Relaxed crystal structures

PtSi3P2 (P1), relaxed in r2SCAN:
{"group": "P1", "cell": {"a": 4.865, "b": 5.501, "c": 8.102, "alpha": 91.54, "beta": 93.47, "gamma": 108.07}, "sites": [["Pt", "1a", 0, 0, 0], ["Pt", "1a", 0.1469, 0.2826, 0.4418], ["Si", "1a", 0.2042, 0.7373, 0.8377], ["Si", "1a", 0.3245, 0.0387, 0.2457], ["Si", "1a", 0.5012, 0.309, 0.6741], ["Si", "1a", 0.7079, 0.6155, 0.1104], ["Si", "1a", 0.8132, 0.2472, 0.1958], ["Si", "1a", 0.8152, 0.8928, 0.5152], ["P", "1a", 0.3389, 0.4031, 0.9199], ["P", "1a", 0.4429, 0.6819, 0.327], ["P", "1a", 0.642, 0.9778, 0.7592], ["P", "1a", 0.9425, 0.5554, 0.6044]]}
